Relaxed structures: amorphous SiO2/HfO2 with an oxide layer of 50% Li and 50% Tc

Each slab has the added oxide between SiO2 below and HfO2 above. Learned potentials melted, quenched and relaxed it. DFT then relaxed only its middle, for up to 12 steps.

A slab (Hf24Li4O112Si24Tc4), relaxed in r2SCAN:
168
Lattice="10.5 0 0 0 10.5 0 0 0 30" pbc="T T F"
O 8.124 0.929 5.338
O 9.106 3.44 5.538
O 7.974 6.078 5.482
O 0.269 1.223 5.61
O 7.489 8.835 5.555
O 5.513 0.102 5.651
Si 9.298 1.867 5.976
Si 7.098 10.354 6
O 2.879 0.58 6.15
O 4.642 2.486 6.243
Si 7.268 7.373 6.235
Si 8.251 4.642 6.26
O 5.643 7.14 6.275
O 1.047 9.253 6.415
Si 1.318 0.357 6.53
Si 4.408 0.924 6.535
O 6.774 4.021 6.46
O 4.247 4.987 6.497
O 2.831 7.26 6.594
Si 5.257 3.793 6.929
Si 4.265 6.544 6.917
Si 1.547 7.996 7.321
O 7.22 0.104 7.612
O 9.171 1.807 7.596
O 9.016 5.047 7.65
O 0.276 7.023 7.603
O 8.074 7.434 7.669
O 4.71 0.629 8.124
O 1.049 0.831 8.067
Si 9.333 6.546 8.224
O 5.75 8.758 8.428
O 5.366 3.629 8.542
O 4.401 6.579 8.539
Si 10.263 1.562 8.748
O 2.059 8.61 8.728
Si 6.03 10.327 8.665
O 2.837 3.448 9.102
O 0.241 2.89 9.537
O 1.004 5.427 9.506
Si 5.01 7.774 9.467
Si 4.354 3.486 9.778
Si 1.463 3.888 9.818
O 9.117 6.693 9.821
O 9.815 0.46 9.852
O 6.348 0.2 10.171
Si 2.388 8.601 10.302
O 4.002 8.742 10.327
O 5.925 6.975 10.549
O 4.825 2.289 10.713
O 4.364 4.828 10.698
O 2.234 7.153 11.035
Si 1.289 5.858 11.096
O 1.464 9.722 11.053
Si 10.364 10.22 11.208
Si 9.292 7.218 11.335
O 9.496 8.809 11.35
Si 5.862 1.195 11.418
O 1.708 4.286 11.425
Si 5.355 5.792 11.486
O 0.016 6.344 11.938
O 7.249 1.72 12.031
O 6.508 4.865 12.168
O 9.982 0.63 12.444
Li 8.958 2.344 12.388
O 8.136 6.795 12.397
O 5 0.398 12.487
Li 8.11 0.099 12.613
O 4.565 6.513 12.724
Si 7.69 5.412 13.097
Li 3.51 0.226 13.306
O 8.814 4.231 13.474
O 2.145 5.784 13.762
Si 3.74 5.839 13.919
O 7.005 9.462 13.928
O 4.352 4.318 14.123
O 3.465 1.888 14.591
O 6.113 2.336 14.627
O 7.396 5.625 14.726
O 4.413 9.907 15.038
Si 8.762 4.713 15.098
O 1.17 10.053 15.055
Tc 4.675 2.902 15.234
Tc 6.069 9.539 15.328
O 10.017 5.662 15.386
O 3.935 6.559 15.355
Hf 1.429 5.903 15.624
O 9.512 1.03 15.87
O 6.083 7.997 16.185
Tc 0.507 0.425 16.319
O 8.631 3.618 16.259
O 6.702 0.181 16.391
O 1.454 7.705 16.406
Li 3.564 0.429 16.513
O 9.097 8.676 16.46
O 1.951 4.286 16.595
O 5.188 4.358 16.574
O 1.669 1.669 16.699
O 4.619 2.011 16.885
Hf 5.125 6.325 16.939
O 7.79 6.549 17.47
O 3.344 6.611 17.89
Tc 8.651 7.963 17.923
O 0.488 10.003 17.899
O 3.332 9.691 18.025
Hf 8.763 3.414 18.249
Hf 1.985 8.174 18.198
Hf 1.592 3.332 18.319
O 6.995 4.417 18.332
O 10.457 4.699 18.273
Hf 5.439 3.108 18.461
O 10.371 7.603 18.48
O 7.422 9.085 18.506
O 7.411 1.907 18.711
O 10.266 2.083 18.66
O 3.558 3.896 18.668
O 5.425 6.563 19.047
O 2.094 1.569 19.473
O 5.115 1.466 19.577
Hf 3.583 0.177 19.743
Hf 3.53 5.595 19.728
Hf 6.948 0.231 19.753
Hf 0.274 0.483 19.79
Hf 7.054 5.716 19.85
Hf 10.488 5.925 19.848
O 1.846 6.875 19.845
O 8.612 6.976 19.928
O 1.669 4.404 20.211
O 8.801 4.362 20.225
O 1.756 9.589 20.229
O 8.902 10.216 20.213
O 5.36 4.365 20.323
O 5.319 9.576 20.297
O 0.055 0.324 21.901
O 3.555 0.331 21.898
O 7.055 0.331 21.9
O 0.059 5.574 21.905
O 3.555 5.583 21.903
O 7.054 5.584 21.905
O 0.057 3.048 22.096
O 3.556 3.056 22.099
O 7.059 3.058 22.093
O 0.055 8.298 22.087
O 3.556 8.305 22.1
O 7.055 8.305 22.099
Hf 1.805 4.17 22.388
Hf 5.307 4.174 22.384
Hf 8.809 4.172 22.387
Hf 1.804 9.418 22.38
Hf 5.305 9.422 22.386
Hf 8.806 9.421 22.381
Hf 0.055 1.581 23.486
Hf 3.554 1.583 23.484
Hf 7.056 1.587 23.483
Hf 0.056 6.836 23.485
Hf 3.555 6.833 23.489
Hf 7.055 6.837 23.49
O 1.804 0.288 23.852
O 5.303 0.293 23.855
O 8.804 0.291 23.853
O 1.803 2.73 23.916
O 5.308 2.734 23.908
O 8.806 2.733 23.913
O 1.808 5.541 23.859
O 5.304 5.543 23.858
O 8.806 5.543 23.858
O 1.8 7.983 23.911
O 5.306 7.985 23.917
O 8.809 7.985 23.909

A slab (Hf24Li4O112Si24Tc4), relaxed in r2SCAN:
168
Lattice="10.5 0 0 0 10.5 0 0 0 30" pbc="T T F"
O 4.651 5.591 5.244
O 7.371 4.934 5.272
O 1.428 1.684 5.519
O 9.384 2.866 5.513
O 2.756 3.813 5.48
O 6.246 7.569 5.458
O 9.777 0.232 5.783
Si 6.162 5.963 5.761
O 4.251 1.66 5.946
Si 10.389 1.69 6.087
O 6.855 2.518 6.123
Si 8.045 3.649 6.1
Si 3.29 5.213 6.062
O 2.093 6.323 6.075
O 6.211 10.37 6.084
Si 2.782 2.344 6.168
O 8.3 8.687 6.232
O 0.492 8.458 6.422
Si 6.706 8.83 6.404
Si 5.757 1.38 6.559
Si 9.676 9.382 6.667
Si 1.117 7.121 7.113
O 6.214 5.723 7.366
O 8.59 4.231 7.54
O 3.717 4.89 7.593
O 10.267 6.33 7.599
O 10.495 1.789 7.719
O 2.528 2.356 7.786
O 6.161 8.542 7.901
O 5.701 1.542 8.172
O 9.468 9.701 8.238
O 0.676 4.146 8.404
Si 9.78 4.975 8.365
Si 5.046 5.304 8.398
O 2.06 7.514 8.384
Si 1.121 2.605 8.56
O 5.583 4.056 9.235
O 4.728 6.651 9.22
Si 5.473 8.087 9.266
Si 5.583 2.457 9.494
O 4.483 9.252 9.783
Si 9.801 9.592 9.822
O 9.284 5.269 9.915
Si 1.665 7.814 9.928
O 0.871 9.219 9.891
O 1.233 2.227 10.106
O 4.219 2.066 10.25
O 0.99 6.434 10.36
O 6.587 7.861 10.438
O 9.468 0.506 10.527
O 6.84 2.156 10.467
Li 8.079 6.751 10.469
O 9.121 8.406 10.737
Si 10.406 5.575 11.144
O 2.704 8.039 11.132
Si 3.818 9.172 11.287
O 6.696 10.23 11.434
O 3.308 0.12 11.729
Si 1.19 2.723 11.659
O 0.577 4.228 11.69
Si 6.755 1.297 11.841
Si 3.885 1.64 11.78
Si 6.457 8.704 11.868
Si 9.529 0.723 12.155
O 9.674 6.543 12.211
O 2.698 2.635 12.267
O 4.915 8.54 12.304
O 0.261 1.703 12.486
Si 9.226 8.169 12.521
O 8.145 1.441 12.646
O 5.335 1.701 12.553
O 5.639 5.509 12.651
O 7.596 8.069 12.818
O 9.754 9.734 12.765
O 9.308 4.078 13.96
Tc 5.333 5.256 14.308
O 9.593 7.951 14.346
O 1.673 9.066 14.331
O 6.081 9.639 14.391
O 3.677 0.554 14.509
O 3.615 5.131 14.628
O 6.056 3.796 14.758
Li 7.371 8.208 15.071
O 6.086 6.575 15.225
Tc 0.652 8.113 15.246
O 9.545 1.758 15.404
O 1.381 6.577 15.364
Tc 4.972 10.476 15.407
Tc 9.566 3.445 15.5
O 5.805 1.29 16.068
O 0.658 4.013 16.062
O 8.28 3.984 16.485
Hf 2.506 4.998 16.656
O 4.339 9.422 16.659
O 0.466 8.733 16.821
O 7.245 8.422 16.923
O 4.133 6.095 17.191
O 3.438 3.467 17.33
Li 7.073 1.757 17.45
Hf 5.937 6.917 17.487
O 6.373 5.23 18.33
O 8.768 2.155 18.388
O 1.824 5.479 18.384
O 2.393 0.22 18.623
O 5.965 0.204 18.602
O 6.089 2.823 18.678
O 9.462 5.045 18.68
O 9.49 10.071 18.708
Hf 4.577 4.152 18.814
Hf 7.576 9.255 18.786
Hf 4.17 9.578 18.868
O 5.549 8.127 18.973
Hf 7.871 3.907 19.059
Li 0.544 4.133 19.138
Hf 0.868 9.299 19.051
O 2.735 8.18 19.175
O 8.143 7.591 19.457
O 0.658 2.39 19.914
O 0.447 7.668 20.03
Hf 9.371 1.27 20.07
O 4.043 2.545 20.071
Hf 9.382 6.292 20.222
Hf 2.224 6.402 20.157
Hf 5.988 1.442 20.252
Hf 2.343 1.465 20.268
O 3.91 5.275 20.364
O 7.734 2.466 20.618
O 7.61 10.425 20.581
O 4.199 10.485 20.643
O 7.822 5.066 20.708
O 0.698 5.199 20.738
O 0.742 10.434 20.669
O 2.412 1.123 22.325
O 5.907 1.122 22.319
O 9.416 1.125 22.317
O 2.413 6.372 22.322
O 5.91 6.373 22.321
O 9.414 6.376 22.319
O 2.411 3.85 22.515
O 5.908 3.851 22.51
O 9.41 3.853 22.512
O 2.413 9.099 22.513
O 5.909 9.101 22.517
O 9.412 9.105 22.513
Hf 0.66 4.97 22.805
Hf 4.159 4.971 22.806
Hf 7.659 4.97 22.805
Hf 0.664 10.221 22.806
Hf 4.16 10.219 22.81
Hf 7.66 10.218 22.804
Hf 2.41 2.386 23.907
Hf 5.909 2.385 23.9
Hf 9.41 2.384 23.9
Hf 2.411 7.635 23.904
Hf 5.91 7.634 23.905
Hf 9.412 7.637 23.901
O 0.661 1.095 24.276
O 4.162 1.096 24.279
O 7.661 1.095 24.27
O 0.658 3.536 24.33
O 4.16 3.537 24.332
O 7.657 3.534 24.326
O 0.661 6.347 24.273
O 4.16 6.345 24.277
O 7.662 6.345 24.273
O 0.661 8.788 24.331
O 4.159 8.786 24.337
O 7.661 8.786 24.33

A slab (Hf24Li4O112Si24Tc4), relaxed in r2SCAN:
168
Lattice="10.5 0 0 0 10.5 0 0 0 30" pbc="T T F"
O 0.847 8.879 5.109
O 0.932 1.259 5.324
O 0.265 6.257 5.436
O 2.784 7.264 5.451
Si 1.23 7.497 5.879
O 1.045 3.868 6.029
Si 0.783 10.255 5.96
O 8.918 4.305 6.098
O 5.348 8.243 6.061
O 4.71 5.647 6.189
Si 10.377 4.962 6.342
Si 4.135 7.156 6.308
Si 1.398 2.364 6.453
O 9.794 10.191 6.556
O 8.168 1.87 6.679
O 4.761 0.127 6.845
O 2.973 2.084 6.755
O 6.418 3.913 6.876
O 2.071 10.156 6.978
Si 7.937 3.423 7.053
Si 5.804 9.42 7.129
O 7.31 9.97 7.061
Si 8.584 0.428 7.303
Si 3.33 0.616 7.384
Si 5.347 4.935 7.504
O 1.03 7.616 7.508
O 0.608 2.029 7.834
O 10.328 5.417 7.905
O 3.703 7.353 7.867
O 4.253 4.157 8.414
O 5.888 6.121 8.526
O 8.192 3.64 8.626
O 5.713 8.797 8.633
Si 0.256 6.779 8.673
O 9.165 0.664 8.825
Si 4.938 7.411 8.923
O 3.46 0.611 8.992
Si 0.189 1.154 9.3
Li 8.045 6.045 9.365
O 9.492 7.568 9.352
O 0.4 9.798 9.405
O 1.155 6.264 9.931
Si 4.254 3.715 9.961
O 10.227 2.621 10.054
Si 8.814 3.295 10.059
O 5.414 2.591 10.19
O 2.849 2.995 10.172
Si 2.869 1.371 10.322
Si 10.04 8.864 10.347
O 4.415 7.415 10.422
O 1.357 1.028 10.535
O 8.714 4.815 10.739
O 7.868 2.383 10.975
O 4.448 4.902 11.036
O 8.721 9.482 11.027
O 6.316 0.149 11.226
Si 5.466 1.514 11.423
Si 1.036 6.606 11.535
O 0.396 8.102 11.536
O 3.888 1.103 11.604
Si 4.128 6.375 11.634
Si 7.593 10.017 12.033
O 2.568 6.479 12.101
Si 8.949 5.095 12.351
O 0.001 5.623 12.381
Si 7.761 2.305 12.591
O 6.103 2.294 12.743
O 7.885 6.218 12.812
O 5.242 6.718 12.75
O 8.2 0.762 12.949
O 7.063 8.731 12.86
O 8.593 3.644 13.096
Si 6.687 7.217 13.352
O 2.667 0.13 14.023
Li 3.224 1.932 13.998
O 2.885 7.883 14.661
O 2.146 3.317 14.807
O 6.553 7.236 14.941
O 0.353 9.154 15.026
O 5.094 9.551 15.028
O 6.046 4.404 15.076
Tc 3.319 9.456 15.087
O 7.398 2.041 15.39
O 0.933 5.693 15.367
O 4.615 2.064 15.468
Tc 6.039 2.908 15.886
Tc 1.985 4.548 15.982
Li 5.434 6.068 16.049
O 3.512 5.26 16.282
O 8.459 9.006 16.337
Hf 6.467 8.783 16.39
Tc 10.22 9.064 16.577
O 2.853 9.755 16.678
O 0.313 7.644 17.267
O 0.222 0.007 17.387
O 1.331 3.891 17.485
O 5.883 7.332 17.547
O 6.008 10.304 17.53
O 6.122 3.28 17.608
O 9.371 9.066 19.166
O 1.587 1.652 19.295
O 4.271 1.826 19.261
O 9.561 1.923 19.253
O 10.02 5.189 19.259
O 4.205 8.785 19.302
Hf 5.374 0.027 19.381
Hf 0.472 3.409 19.369
O 4.778 5.274 19.442
Li 0.555 7.238 19.406
O 1.501 8.953 19.359
Hf 0.363 0.014 19.622
Hf 5.602 7.267 19.554
Hf 5.62 3.34 19.67
O 6.685 1.469 20.056
O 7.449 6.744 20.18
O 6.581 9.089 20.201
O 7.378 3.849 20.51
O 2.032 3.768 20.605
O 2.056 6.825 20.639
Hf 2.944 1.728 20.833
Hf 8.415 1.98 20.848
Hf 8.793 5.365 20.773
Hf 8.437 8.634 20.77
Hf 2.837 8.776 20.803
Hf 3.277 5.363 20.902
O 1.732 0.076 21.241
O 4.294 0.092 21.261
O 9.4 0.09 21.262
O 4.485 3.458 21.347
O 9.826 3.519 21.312
O 4.526 7.085 21.346
O 9.716 7.106 21.364
O 3.256 1.823 22.973
O 8.504 1.821 22.97
O 3.251 5.315 22.976
O 8.501 5.315 22.977
O 3.255 8.814 22.977
O 8.503 8.812 22.975
O 0.529 1.817 23.17
O 5.78 1.816 23.165
O 0.527 5.316 23.179
O 5.778 5.315 23.173
O 0.529 8.814 23.173
O 5.779 8.815 23.17
Hf 4.667 0.066 23.459
Hf 9.917 0.066 23.457
Hf 4.663 3.565 23.458
Hf 9.914 3.566 23.462
Hf 4.664 7.063 23.459
Hf 9.914 7.065 23.465
Hf 2.001 1.816 24.557
Hf 7.251 1.816 24.554
Hf 2 5.314 24.562
Hf 7.249 5.314 24.56
Hf 2 8.814 24.561
Hf 7.249 8.814 24.558
O 3.294 0.068 24.929
O 8.543 0.068 24.924
O 3.292 3.565 24.932
O 8.543 3.564 24.934
O 3.291 7.065 24.93
O 8.541 7.066 24.936
O 0.854 0.067 24.983
O 6.104 0.068 24.983
O 0.852 3.564 24.989
O 6.102 3.564 24.983
O 0.851 7.068 24.993
O 6.101 7.066 24.986
